Relaxed point defects in PbBe3O4 (P-62c)

Each is one defect in a periodic cell, named by the atoms that it adds and removes. Nearby atoms may have rearranged, and its site needn't be the most stable one. Unless it was free, the lattice is the bulk crystal's, which may come from another functional.

One O vacancy (Be42O55Pb14, charge +2), loosely relaxed in r2SCAN:
111
Lattice="-2.2992 3.9824 9.0386 6.8977 -3.9824 9.0386 2.2992 11.9472 0" pbc="T T T"
Be 2.302 11.935 0.016
O 2.14 6.68 2.257
Pb 2.234 9.268 2.3
Be 2.283 6.647 3.893
Be 4.619 10.621 3.919
Be 0.009 2.66 4.36
O 1.539 -0.009 4.541
O 3.82 1.312 4.476
O 1.544 2.657 4.493
Be 2.31 3.998 4.517
O 3.838 3.976 4.498
O 3.828 6.638 4.453
Be 0.003 7.988 4.54
O 1.535 7.988 4.519
Be 4.593 7.969 4.468
O 3.825 9.3 4.496
O 1.524 10.63 4.494
Be 2.308 11.944 4.498
O 1.538 13.282 4.471
O 1.548 5.326 4.565
Be 4.583 5.316 5.141
Be 2.299 1.307 5.168
Be 0.028 5.308 5.163
Be 2.297 9.316 5.156
O 2.332 1.3 6.787
Pb 4.584 2.659 6.766
O -0.023 5.331 6.788
O 4.522 5.321 6.764
Pb 2.31 6.631 6.76
Pb 6.922 6.633 6.758
O 6.939 9.177 6.777
O 2.264 9.359 6.782
Pb 0.03 10.609 6.782
Pb 4.585 10.623 6.775
Pb -0.02 2.638 7.035
Be 2.328 1.308 8.413
Be 6.903 1.328 8.378
Be -0.004 5.322 8.409
Be 4.587 5.314 8.385
Be 2.292 9.299 8.412
Be 6.892 9.281 8.396
Be -0.012 13.268 8.417
O 3.824 -1.332 8.982
Be 4.591 -0.008 9.039
O 1.533 2.648 9.012
O -0.756 3.958 9.02
Be 2.309 3.98 9.028
O 3.839 3.978 9.034
Be 6.898 3.993 9.017
O 6.12 5.315 9.014
O 8.418 6.64 9.023
Be 0.006 7.982 9.042
O 1.534 7.962 9.036
Be 4.588 7.964 9.035
O -0.763 9.306 9.001
O 3.822 9.291 9.02
O 6.138 -2.658 9.086
O 6.134 -0.002 9.089
O 3.844 1.329 9.051
O 6.157 2.644 9.067
O 1.519 5.3 9.057
O -0.764 6.642 9.09
O 3.83 6.63 9.052
O 6.127 7.986 9.106
O 1.531 10.622 9.1
Be 2.304 11.945 9.093
O 3.841 11.953 9.094
O 1.544 13.292 9.078
Be 6.9 -1.329 9.216
Be 0.023 2.66 9.741
Be 4.607 2.659 9.655
Be 2.3 6.64 9.656
Be 6.891 6.627 9.656
Be -0.014 10.634 9.661
Be 4.604 10.597 9.65
Pb 2.306 1.314 11.3
Pb 6.907 1.477 11.258
O 0.154 2.732 11.329
O 4.671 2.675 11.277
Pb 0.168 5.257 11.339
Pb 4.611 5.325 11.266
O 2.281 6.598 11.291
O 6.868 6.61 11.294
Pb 6.76 9.202 11.295
Pb 2.321 9.278 11.3
O 4.642 10.482 11.29
Be 4.611 2.665 12.861
Be 2.309 6.639 12.924
Be 6.887 6.638 12.933
Be 4.599 10.602 12.929
O 6.137 0.003 13.539
O 3.849 1.343 13.546
O 3.843 3.97 13.549
O 3.829 6.64 13.55
O 6.13 8 13.498
O 3.835 11.956 13.473
Be 4.596 -0.004 13.55
O 1.538 2.645 13.632
O 6.137 2.659 13.554
Be 2.302 3.969 13.574
O 6.129 5.327 13.591
Be 4.589 7.973 13.563
O 3.82 9.299 13.574
O 6.119 10.629 13.595
Be 2.287 1.297 14.191
Be 4.592 5.332 14.189
Be 6.903 9.304 14.194
Pb 4.586 2.645 15.565
O 4.542 5.288 15.812
O 6.949 9.287 15.822
O 6.131 7.978 18.069

One O vacancy (Be42O55Pb14, charge +1, atomic moments summing to 0.5 μB), loosely relaxed in r2SCAN:
111
Lattice="-2.2992 3.9824 9.0386 6.8977 -3.9824 9.0386 2.2992 11.9472 0" pbc="T T T"
O 1.521 7.985 0.089
Pb 0.265 5.175 2.245
O 2.381 6.539 2.25
Pb 2.246 9.29 2.28
Be 2.32 6.641 3.883
Be 4.602 10.639 3.91
Be 0.012 2.67 4.334
O 1.529 7.984 4.416
O 1.532 0.019 4.516
O 3.807 1.335 4.493
Be 2.305 4 4.54
O 3.832 4.005 4.461
O 1.527 5.327 4.518
Be 4.593 7.979 4.497
O 3.827 9.31 4.517
Be 2.304 11.954 4.531
O 1.537 13.293 4.517
O 3.821 6.653 4.562
O 1.522 10.636 4.558
O 1.53 2.673 4.652
Be 2.296 9.288 5.14
Be 2.3 1.309 5.209
Be 0.013 5.309 5.166
Be 4.597 5.316 5.154
O 2.304 1.233 6.823
Pb 4.618 2.685 6.814
O 0.015 5.239 6.775
O 4.566 5.267 6.776
Pb 2.329 6.642 6.775
Pb 6.925 6.612 6.757
O 2.238 9.216 6.763
O 6.864 9.171 6.768
Pb 0.04 10.603 6.766
Pb 4.622 10.601 6.78
Pb 0.011 2.648 7.015
Be 2.32 1.296 8.435
Be 6.888 1.345 8.373
Be -0.003 5.316 8.384
Be 4.586 5.314 8.398
Be 2.289 9.29 8.392
Be 6.886 9.282 8.388
Be -0.023 13.256 8.42
O 6.104 2.67 8.949
O -0.775 6.656 8.937
O 6.132 -2.644 9.05
O 3.824 -1.32 8.963
Be 4.587 0.007 9.033
O 6.126 0.008 9.04
O 1.518 2.66 9
O -0.768 3.983 9.048
Be 2.292 3.995 9.04
O 3.819 3.995 9.037
O 8.414 6.648 8.983
O 3.812 6.652 8.997
Be -0.002 7.984 9.021
Be 4.583 7.98 9.046
O -0.778 9.313 9.017
O 3.815 9.307 9.01
O 1.518 10.637 8.975
O 3.83 1.336 9.079
Be 6.882 3.99 9.052
O 1.506 5.317 9.065
O 6.111 5.325 9.054
O 1.526 7.983 9.09
O 6.122 8.001 9.149
Be 2.298 11.954 9.065
O 3.83 11.96 9.146
O 1.531 13.295 9.062
Be 6.901 -1.315 9.221
Be 0.001 2.674 9.739
Be 4.607 2.664 9.677
Be 2.295 6.64 9.665
Be 6.901 6.638 9.672
Be 0.014 10.629 9.657
Be 4.607 10.603 9.667
Pb 2.307 1.353 11.306
O 0.093 2.704 11.325
O 4.564 2.76 11.283
Pb 0.107 5.343 11.344
Pb 4.597 5.262 11.272
O 2.281 6.6 11.298
O 6.994 6.62 11.293
Pb 2.266 9.246 11.3
Pb 6.804 9.244 11.292
O 4.727 10.494 11.294
Be 4.608 2.667 12.856
Be 2.307 6.643 12.936
Be 6.903 6.643 12.912
Be 4.608 10.607 12.919
O 6.13 8.005 13.449
O 6.128 0.01 13.536
O 3.833 1.346 13.538
Be 6.893 3.999 13.526
O 6.121 5.328 13.534
Be 4.591 7.984 13.541
O 3.829 11.958 13.455
Be 4.591 0.007 13.563
O 1.525 2.66 13.63
O 6.108 2.672 13.626
Be 2.285 3.99 13.567
O 3.826 3.992 13.553
O 3.82 6.659 13.584
O 3.826 9.312 13.578
O 6.121 10.635 13.635
Be 2.279 1.301 14.181
Be 4.595 5.342 14.177
Be 6.892 9.29 14.203
Pb 4.609 2.696 15.566
O 4.593 5.259 15.795
O 6.871 9.197 15.828
Be 6.892 11.948 18.068

One Be vacancy (Be41O56Pb14, charge -2), loosely relaxed in r2SCAN:
111
Lattice="-2.2992 3.9824 9.0386 6.8977 -3.9824 9.0386 2.2992 11.9472 0" pbc="T T T"
O 1.529 7.928 0.009
Pb 2.042 1.475 2.09
O 2.342 6.541 2.232
Pb 2.301 9.34 2.256
O -0.027 2.703 2.437
Be 2.29 6.611 3.847
Be 4.581 10.671 3.86
Be -0.027 2.655 4.029
O 1.518 5.282 4.401
O 3.838 1.349 4.549
Be 2.295 3.979 4.547
O 3.818 6.632 4.539
Be -0.002 7.928 4.522
O 1.541 7.939 4.52
Be 4.597 7.958 4.484
O 3.85 9.299 4.507
O 1.557 10.6 4.497
O 1.536 0.013 4.59
O 1.518 2.665 4.638
O -0.798 3.968 4.643
O 3.83 3.984 4.582
Be 2.304 11.943 4.569
O 1.528 13.258 4.624
Be 4.607 5.315 5.144
Be 2.316 9.267 5.14
Be 2.323 1.335 5.176
Be 0.021 5.29 5.153
O 6.604 9.2 6.714
Pb 4.562 10.571 6.74
Pb -0.049 10.715 6.745
O 2.37 1.402 6.837
Pb 0.098 2.661 6.804
Pb 4.568 2.682 6.784
O 0.316 5.12 6.752
O 4.622 5.332 6.792
Pb 2.357 6.643 6.766
Pb 6.865 6.595 6.753
O 2.408 9.232 6.77
Be 6.876 1.45 8.325
Be 0.129 5.276 8.338
Be 6.805 9.206 8.311
Be 4.597 5.308 8.444
Be 2.324 9.299 8.392
Be -0.015 13.243 8.424
Be 2.293 1.328 8.463
O 6.022 0.158 8.63
O 6.034 -2.816 8.757
O -0.599 6.619 8.786
Be 4.566 0.024 8.936
O 3.855 -1.345 9.004
O -0.769 3.992 8.992
O 3.838 3.96 9.015
O 6.129 5.305 9.043
Be 0.03 7.975 8.952
O 1.565 8.002 9.049
O -0.79 9.273 9.027
O 1.54 10.609 9.018
Be 2.301 11.94 9.048
O 3.83 11.939 9.049
O 1.509 2.656 9.09
O 6.117 2.675 9.12
Be 2.31 3.966 9.095
Be 6.894 3.982 9.078
O 1.564 5.29 9.127
O 3.815 6.626 9.066
O 8.443 6.577 9.113
Be 4.581 7.95 9.082
O 6.103 7.928 9.068
O 3.845 9.298 9.077
O 1.52 13.26 9.063
O 3.785 1.329 9.175
Be -0.031 2.667 9.695
Be 4.598 2.661 9.731
Be 2.284 6.639 9.699
Be 6.886 6.623 9.693
Be 0.002 10.591 9.659
Be 4.633 10.629 9.673
Pb 7.106 9.467 11.125
Pb 6.947 1.128 11.228
Pb 2.399 1.33 11.343
O -0.184 2.748 11.295
O 6.905 6.581 11.302
O 2.178 6.76 11.304
Pb 2.266 9.247 11.256
O 4.774 10.658 11.283
O 4.542 2.715 11.364
Pb 4.633 5.26 11.385
Be 2.266 6.641 12.909
Be 6.913 6.636 12.905
Be 4.638 10.611 12.891
Be 4.605 2.658 13.06
O 3.836 6.642 13.425
O 1.526 2.674 13.498
O 6.132 5.286 13.507
Be 4.609 7.962 13.508
O 3.84 9.294 13.547
O 3.824 11.93 13.467
Be 4.574 0.005 13.63
O 3.784 1.313 13.552
O 6.147 2.621 13.596
Be 2.308 4.002 13.573
O 3.839 4.018 13.629
O 6.141 7.938 13.573
O 6.124 10.613 13.608
Be 2.249 1.321 14.164
Be 4.61 5.358 14.193
Be 6.88 9.285 14.197
O 4.693 5.704 15.765
O 6.779 9.243 15.846
Pb 4.607 2.627 16.287
Be 6.888 11.894 17.993

One Be vacancy (Be41O56Pb14, charge -3, atomic moments summing to 0.5 μB), loosely relaxed in r2SCAN:
111
Lattice="-2.2992 3.9824 9.0386 6.8977 -3.9824 9.0386 2.2992 11.9472 0" pbc="T T T"
Pb 1.694 1.423 2.069
O 2.283 6.664 2.241
Pb 2.306 9.359 2.253
O -0.06 2.953 2.521
Be 2.291 6.636 3.856
Be 4.604 10.656 3.857
Be -0.038 2.753 4.099
O 1.51 5.289 4.398
O 3.845 1.359 4.509
Be 2.296 3.984 4.526
O 3.828 3.98 4.545
O 3.824 6.632 4.518
Be 0.002 7.938 4.548
O 1.541 7.949 4.55
Be 4.594 7.963 4.495
O 3.84 9.299 4.513
O 1.55 10.613 4.476
Be 2.304 11.959 4.509
O 1.541 0.015 4.552
O 1.531 13.291 4.589
O 1.513 2.677 4.665
O -0.824 3.987 4.794
Be 2.338 1.335 5.146
Be 4.602 5.305 5.124
Be 2.31 9.283 5.149
Be 0.027 5.313 5.203
O 6.652 9.226 6.731
Pb 4.573 10.607 6.749
Pb -0.038 10.709 6.744
O 2.422 1.336 6.811
Pb 0.079 2.666 6.838
Pb 4.592 2.658 6.754
O 0.358 5.174 6.787
O 4.63 5.293 6.757
Pb 2.352 6.649 6.803
Pb 6.863 6.617 6.756
O 2.382 9.269 6.772
Be 6.882 1.423 8.34
Be 6.791 9.212 8.335
Be 2.307 1.309 8.437
Be 0.153 5.274 8.377
Be 4.6 5.28 8.404
Be 2.306 9.286 8.392
Be -0.02 13.237 8.4
O 5.997 0.139 8.59
O 6.043 -2.818 8.755
O -0.63 6.588 8.84
O -0.759 3.941 8.943
Be 4.554 0.002 8.951
O 3.837 3.948 9.008
Be 6.889 3.964 9.043
O 6.125 5.283 9.007
O 3.82 6.601 9
Be 0.02 7.945 8.995
O 6.102 7.903 9.033
O 1.559 7.966 9.022
O 1.535 10.591 9.047
O 6.124 10.592 9.009
Be 2.296 11.921 9.033
O 3.824 11.922 8.995
O 1.515 13.24 9.04
O 1.521 2.635 9.05
O 6.11 2.657 9.115
Be 2.31 3.956 9.092
O 8.425 6.557 9.092
Be 4.583 7.927 9.062
O -0.794 9.25 9.077
O 3.829 9.266 9.076
O 3.78 1.314 9.187
O 1.574 5.279 9.158
Be -0.004 2.629 9.684
Be 4.584 2.655 9.733
Be 2.298 6.625 9.714
Be 6.867 6.594 9.679
Be -0.003 10.595 9.668
Be 4.619 10.603 9.681
Pb 7.433 9.347 11.126
Pb 2.346 1.296 11.337
Pb 6.925 1.313 11.275
O -0.065 2.609 11.286
O 6.838 6.522 11.292
O 2.417 6.785 11.297
Pb 2.354 9.279 11.26
O 4.546 10.685 11.278
O 4.537 2.736 11.366
Pb 4.606 5.302 11.363
Be 2.293 6.647 12.887
Be 6.896 6.624 12.897
Be 4.62 10.617 12.876
Be 4.595 2.673 13.051
O 3.781 1.328 13.545
O 1.529 2.683 13.526
O 6.146 5.294 13.548
O 3.845 6.643 13.507
Be 4.616 7.964 13.515
O 3.836 9.289 13.524
O 3.821 11.939 13.521
Be 4.555 0.016 13.648
O 6.148 2.628 13.601
Be 2.31 4.012 13.567
O 3.841 4.021 13.649
O 6.147 7.943 13.575
O 6.109 10.626 13.573
Be 2.257 1.338 14.178
Be 4.629 5.352 14.21
Be 6.873 9.306 14.168
O 4.739 5.675 15.79
O 6.811 9.294 15.818
Pb 4.615 2.612 16.272
O 6.122 7.91 18.022
Be 6.887 11.871 18.016

One Pb vacancy (Be42O56Pb13, charge -2), loosely relaxed in r2SCAN:
111
Lattice="-2.2992 3.9824 9.0386 6.8977 -3.9824 9.0386 2.2992 11.9472 0" pbc="T T T"
Be 0.022 0 0.041
O -0.233 2.788 2.269
O 2.34 6.714 2.266
Pb 2.36 9.256 2.252
Be 4.604 10.63 3.832
Be 0.006 2.655 3.864
Be 2.311 6.645 3.897
O 1.54 -0.031 4.504
O 3.853 1.354 4.492
O 1.502 2.67 4.501
Be 2.287 3.971 4.462
O 3.827 3.981 4.465
O 1.534 5.317 4.51
O 3.838 6.638 4.543
Be 0.008 7.97 4.522
O 1.539 7.969 4.521
Be 4.598 7.968 4.547
O 1.536 10.619 4.483
Be 2.313 11.95 4.474
O 1.53 13.273 4.499
O -0.768 3.998 4.58
O 3.832 9.297 4.58
Be 2.294 1.339 4.962
Be 4.581 5.298 5.144
Be 0.011 5.32 5.174
Be 2.289 9.29 5.16
O 2.302 1.329 6.741
Pb 4.548 2.618 6.707
Pb 4.578 10.703 6.682
Pb 0.04 2.704 6.786
O 4.549 5.207 6.764
O 0.057 5.314 6.822
Pb 2.251 6.573 6.846
Pb 6.925 6.646 6.806
O 2.23 9.337 6.784
O 6.922 9.287 6.778
Pb 0.005 10.597 6.772
Be 2.304 1.339 8.386
Be 6.907 1.322 8.396
Be 4.598 5.282 8.387
Be 2.289 9.299 8.406
Be 6.899 9.295 8.399
Be 0 13.286 8.386
Be 0.01 5.305 8.606
O 3.837 -1.329 9.05
Be 4.6 0.003 9.021
O 6.132 0.005 9.003
O 3.833 1.329 9.01
O 1.54 2.662 9.033
O 6.134 2.653 8.991
Be 6.902 3.979 9.006
O 6.143 5.315 8.989
O 3.844 6.631 8.965
O 8.424 6.642 9.039
Be 4.599 7.964 8.998
O 6.133 7.96 8.998
O 3.824 9.289 9.036
O 1.531 10.623 9.037
Be 2.295 11.952 9.015
O 3.832 11.957 9.024
O 1.527 13.274 8.982
O 6.131 -2.659 9.071
O -0.757 3.957 9.059
Be 2.3 3.998 9.094
O 3.84 3.986 9.098
O 1.566 5.333 9.066
O -0.795 6.648 9.054
Be -0.007 7.953 9.087
O 1.531 7.963 9.056
O -0.762 9.298 9.065
Be 4.593 10.619 9.64
Be 6.905 -1.331 9.72
Be 4.612 2.645 9.662
Be 0.002 2.662 9.692
Be 2.309 6.634 9.711
Be 6.895 6.645 9.672
Be 0.007 10.628 9.682
Pb 2.254 1.299 11.282
Pb 6.851 1.3 11.302
O 4.682 2.575 11.292
Pb 4.599 5.353 11.284
O 6.842 6.641 11.283
O 2.565 6.753 11.293
Pb 2.344 9.267 11.287
Pb 6.915 9.355 11.286
O 4.565 10.639 11.285
O 2.312 14.333 11.29
Be 4.606 2.651 12.922
Be 2.299 6.631 12.874
Be 6.901 6.648 12.904
Be 4.593 10.629 12.922
Be 2.297 4.007 13.503
O 3.838 3.996 13.494
O 6.134 10.629 13.521
O 3.836 11.966 13.541
Be 4.6 0.015 13.565
O 3.832 1.339 13.559
O 1.532 2.67 13.561
O 6.131 2.665 13.602
O 6.147 5.321 13.556
O 3.839 6.64 13.636
Be 4.602 7.967 13.583
O 6.135 7.968 13.569
O 3.83 9.298 13.555
Be 2.316 1.347 14.195
Be 4.615 5.292 14.184
Be 6.902 9.3 14.178
O 4.674 5.234 15.809
O 6.85 9.351 15.799
Pb 4.669 2.643 15.879
O 6.136 7.966 18.054

One interstitial O atom (Be42O57Pb14, charge -2), relaxed in r2SCAN:
113
Lattice="-2.2992 3.9824 9.0386 6.8977 -3.9824 9.0386 2.2992 11.9472 0" pbc="T T T"
Be 2.307 11.947 0.497
Pb 2.103 1.183 2.259
O 0.042 2.822 2.267
O 2.257 6.508 2.259
Pb 2.275 9.538 2.274
O 2.3 11.942 2.26
Be 0.002 2.699 3.899
Be 2.297 6.639 3.874
Be 4.655 10.599 3.899
Be 2.302 11.947 4.028
O 1.515 10.598 4.446
O 1.568 -0.009 4.454
O 3.855 1.345 4.534
Be 2.303 3.976 4.517
O 3.835 3.987 4.457
O 3.838 6.644 4.492
Be 0.011 7.959 4.543
O 1.542 7.952 4.545
Be 4.599 7.975 4.52
O 3.839 9.307 4.545
O 1.524 13.303 4.459
O 1.526 2.655 4.555
O -0.771 3.989 4.556
O 1.539 5.308 4.579
Be 2.295 1.311 5.128
Be 4.597 5.31 5.127
Be 2.288 9.312 5.138
Be -0.007 5.308 5.169
Pb 4.62 2.631 6.738
O 4.52 5.272 6.744
O 2.301 1.247 6.758
Pb -0.048 2.638 6.78
O -0.039 5.291 6.795
Pb 2.304 6.596 6.772
Pb 6.996 6.69 6.798
O 7.025 9.228 6.794
O 2.268 9.37 6.779
Pb 0.034 10.646 6.759
Pb 4.54 10.687 6.753
Be 2.309 1.322 8.383
Be 6.893 1.337 8.382
Be -0.003 5.29 8.426
Be 4.596 5.299 8.366
Be 2.295 9.302 8.409
Be 6.922 9.29 8.426
Be 0.002 13.293 8.428
O 3.817 -1.322 8.988
Be 4.595 -0.004 9.01
O 6.13 0.01 9.002
O 3.838 1.332 9.014
O 1.553 2.655 8.974
O 6.136 2.655 9.036
Be 2.312 3.987 9.009
O 3.843 3.984 9.046
Be 6.908 3.98 9.01
O 1.559 5.323 8.983
O 6.129 5.301 8.968
O -0.772 6.639 9.022
O 3.842 6.637 8.985
Be 0.002 7.963 9.023
O 1.535 7.969 9.03
Be 4.606 7.968 9.021
O 6.139 7.957 9.014
O -0.764 9.293 8.984
O 3.828 9.29 9.042
O 3.832 11.95 9.015
O 1.545 13.288 9.023
O 6.129 -2.621 9.114
O -0.728 3.978 9.113
O 8.41 6.621 9.088
O 1.536 10.624 9.072
Be 2.298 11.953 9.053
Be 6.9 -1.276 9.679
Be 0.058 2.638 9.663
Be 4.606 2.656 9.67
Be 2.309 6.64 9.661
Be 6.857 6.608 9.657
Be -0.006 10.62 9.679
Be 4.603 10.615 9.672
Pb 2.321 1.277 11.298
Pb 6.921 1.359 11.292
O 0.161 2.535 11.303
O 4.619 2.648 11.292
Pb 4.559 5.317 11.279
O 6.735 6.57 11.295
O 2.425 6.668 11.271
Pb 7.13 9.187 11.299
Pb 2.302 9.295 11.289
O 4.51 10.697 11.293
Be 4.609 2.66 12.917
Be 2.308 6.639 12.882
Be 6.862 6.608 12.933
Be 4.593 10.625 12.915
O 3.84 1.335 13.544
O 3.845 3.986 13.545
O 3.831 9.297 13.547
Be 4.596 0.003 13.557
O 1.55 2.662 13.642
O 6.139 2.65 13.564
Be 2.313 3.993 13.577
O 6.137 5.302 13.62
O 3.84 6.642 13.562
Be 4.604 7.973 13.556
O 6.139 7.959 13.59
O 6.112 10.635 13.58
O 3.836 11.965 13.579
Be 2.323 1.328 14.208
Be 4.599 5.305 14.196
Be 6.916 9.303 14.166
O 4.55 5.351 15.809
O 6.922 9.35 15.815
Pb 4.605 2.579 15.864
O 6.14 7.954 18.041

One interstitial Be atom (Be43O56Pb14, charge +2), loosely relaxed in r2SCAN:
113
Lattice="-2.2992 3.9824 9.0386 6.8977 -3.9824 9.0386 2.2992 11.9472 0" pbc="T T T"
Be 0.961 0.347 1.719
O 0.192 1.708 2.119
O 2.381 6.64 2.273
Pb 2.2 9.193 2.288
Be 0.037 2.471 3.855
Be 2.308 6.626 3.896
Be 4.492 10.736 3.92
O 1.549 2.651 4.441
O 3.81 9.321 4.435
O 3.861 1.357 4.51
Be 2.305 4 4.529
O 3.842 3.994 4.477
O 1.523 7.961 4.494
Be 4.581 7.991 4.48
O 1.54 5.316 4.567
O 3.815 6.659 4.597
Be -0.01 7.946 4.553
O 1.514 10.617 4.59
Be 2.293 11.936 4.646
O 1.541 13.274 4.636
O 1.524 0.018 4.762
Be 0.006 5.244 5.125
Be 4.603 5.309 5.145
Be 2.297 9.282 5.148
Be 2.302 1.358 5.224
Pb 2.364 6.629 6.725
Pb 6.862 6.642 6.721
O 6.688 9.244 6.683
O 2.293 1.58 6.834
Pb 0.022 2.594 6.771
O -0.089 5.091 6.764
O 4.581 5.251 6.769
O 2.376 9.202 6.778
Pb 0.001 10.629 6.818
Pb 4.559 10.571 6.79
Pb 4.595 2.679 6.864
Be 6.825 9.318 8.307
Be -0.019 5.335 8.394
Be 4.583 5.3 8.4
Be 2.301 9.295 8.406
Be -0.042 13.25 8.419
Be 6.902 1.27 8.455
Be 2.272 1.379 8.46
O 6.084 -2.631 8.742
O 8.368 6.64 8.914
O -0.793 6.671 8.899
O 3.833 6.663 8.929
O 3.809 -1.316 8.967
O 6.114 2.631 9.013
Be 6.875 3.971 9.035
Be -0.007 7.989 9.01
Be 4.594 7.989 9.022
O 1.513 10.65 8.958
Be 2.278 11.985 9.04
O 3.812 11.98 9.02
Be 4.598 -0.014 9.123
O 3.81 1.325 9.109
Be 2.264 4.003 9.102
O 3.802 3.98 9.069
O 8.405 3.983 9.106
O 6.098 5.298 9.051
O 1.513 5.353 9.081
O 1.531 7.998 9.118
O 6.124 7.989 9.074
O -0.771 9.31 9.055
O 3.821 9.317 9.066
O 1.49 13.317 9.134
O 1.446 2.7 9.189
O -0.922 4.085 9.193
O 6.136 -0.042 9.338
Be 6.915 -1.484 9.578
Be 6.877 6.626 9.628
Be 2.385 6.7 9.597
Be 4.609 10.651 9.642
Be -0.09 2.704 9.711
Be 4.59 2.657 9.684
Be 0.004 10.616 9.681
Pb 2.387 1.239 11.323
Pb 6.86 1.438 11.288
O 4.709 2.643 11.305
O -0.5 3.121 11.348
Pb 4.714 5.28 11.328
O 6.924 6.63 11.287
O 2.565 6.744 11.33
Pb 6.818 9.16 11.273
Pb 2.338 9.374 11.277
O 4.684 10.67 11.281
Pb 0.522 5.746 11.446
Be 4.602 2.645 12.928
Be 4.614 10.623 12.917
Be 6.908 6.627 12.955
Be 2.454 6.72 13.044
O 6.154 -0.063 13.243
O 1.495 2.672 13.389
Be 4.613 -0.034 13.469
O 3.812 1.3 13.488
Be 2.302 3.97 13.507
O 3.832 3.979 13.514
O 6.149 7.981 13.486
O 3.831 9.301 13.533
O 3.813 11.95 13.457
O 6.125 2.619 13.616
O 6.117 5.294 13.56
Be 4.624 7.984 13.593
O 6.118 10.613 13.641
O 3.875 6.655 13.727
Be 2.232 1.325 14.119
Be 6.891 9.275 14.222
Be 4.596 5.272 14.253
Pb 4.61 2.642 15.758
O 6.864 9.14 15.845
O 4.566 5.123 15.882
Be 6.768 11.952 17.824

One interstitial Be atom (Be43O56Pb14, charge +1, atomic moments summing to 0.5 μB), loosely relaxed in r2SCAN:
113
Lattice="-2.2992 3.9824 9.0386 6.8977 -3.9824 9.0386 2.2992 11.9472 0" pbc="T T T"
O 1.514 7.963 0.051
Be 1.209 0.4 1.79
O 0.216 1.697 2.128
O 2.341 6.656 2.275
Pb 2.211 9.243 2.297
Be 0.006 2.484 3.938
Be 2.302 6.64 3.903
Be 4.505 10.734 3.9
O 3.81 9.311 4.446
O 3.84 1.365 4.517
O 3.837 3.969 4.507
O 1.518 7.962 4.514
Be 4.579 7.98 4.479
O 1.499 2.663 4.573
Be 2.294 4.009 4.573
O 1.532 5.325 4.583
O 3.817 6.644 4.574
Be -0.015 7.945 4.557
O 1.505 10.612 4.559
Be 2.285 11.929 4.624
O 1.517 13.259 4.643
O 1.509 0.003 4.741
Be -0.004 5.249 5.133
Be 4.599 5.297 5.147
Be 2.296 9.286 5.146
Be 2.316 1.336 5.175
Pb 2.358 6.622 6.747
Pb 6.872 6.635 6.733
O 6.718 9.252 6.691
O 2.3 1.503 6.838
Pb 0.064 2.583 6.811
Pb 4.578 2.627 6.814
O -0.092 5.076 6.759
O 4.576 5.247 6.765
O 2.366 9.261 6.772
Pb 0.003 10.627 6.811
Pb 4.564 10.607 6.768
Be 6.833 9.309 8.313
Be 6.894 1.271 8.442
Be 0.001 5.317 8.39
Be 4.595 5.285 8.39
Be 2.312 9.301 8.396
Be -0.037 13.253 8.425
Be 2.286 1.356 8.461
O 6.093 -2.649 8.762
O -0.791 6.672 8.861
O 3.85 6.655 8.906
O 3.818 -1.327 8.983
O 6.124 2.624 9.023
Be 6.881 3.965 9.034
O 6.115 5.297 9.028
O 1.532 5.36 9.022
O 8.388 6.637 8.957
Be 0 8.004 8.962
Be 4.6 7.984 9.019
O -0.765 9.322 9.012
O 1.516 10.642 8.981
O 3.818 11.966 9.034
Be 4.605 -0.025 9.128
O 3.818 1.31 9.102
Be 2.266 4.011 9.123
O 3.811 3.981 9.094
O 1.546 7.978 9.053
O 6.13 7.983 9.067
O 3.823 9.308 9.068
Be 2.285 11.975 9.054
O 1.502 13.308 9.126
O 1.465 2.689 9.175
O -0.871 4.09 9.218
O 6.145 -0.054 9.323
Be 6.907 -1.495 9.554
Be 6.876 6.622 9.634
Be 2.409 6.661 9.592
Be 4.6 2.641 9.684
Be -0.067 2.691 9.729
Be 0.004 10.63 9.683
Be 4.611 10.635 9.653
Pb 2.401 1.27 11.324
Pb 6.937 1.405 11.287
O 4.677 2.588 11.302
O -0.463 3.037 11.346
Pb 4.642 5.274 11.317
Pb 0.255 6.47 11.317
O 6.898 6.646 11.289
O 2.638 6.737 11.304
Pb 6.834 9.137 11.28
Pb 2.321 9.325 11.289
O 4.686 10.659 11.287
Be 4.598 2.634 12.91
Be 4.605 10.615 12.914
Be 2.422 6.648 13.011
Be 6.886 6.619 12.952
O 6.14 -0.066 13.267
O 1.494 2.666 13.406
Be 4.601 -0.037 13.476
O 3.808 1.296 13.505
Be 2.271 3.993 13.46
O 3.818 3.975 13.484
O 6.131 7.971 13.5
O 3.823 9.29 13.532
O 3.812 11.941 13.473
O 6.115 2.62 13.617
O 6.112 5.291 13.58
Be 4.603 7.966 13.583
O 6.11 10.607 13.64
O 3.856 6.637 13.719
Be 2.227 1.326 14.125
Be 4.582 5.261 14.24
Be 6.873 9.27 14.231
Pb 4.576 2.624 15.735
O 4.537 5.114 15.872
O 6.839 9.158 15.85
Be 6.804 11.949 17.916
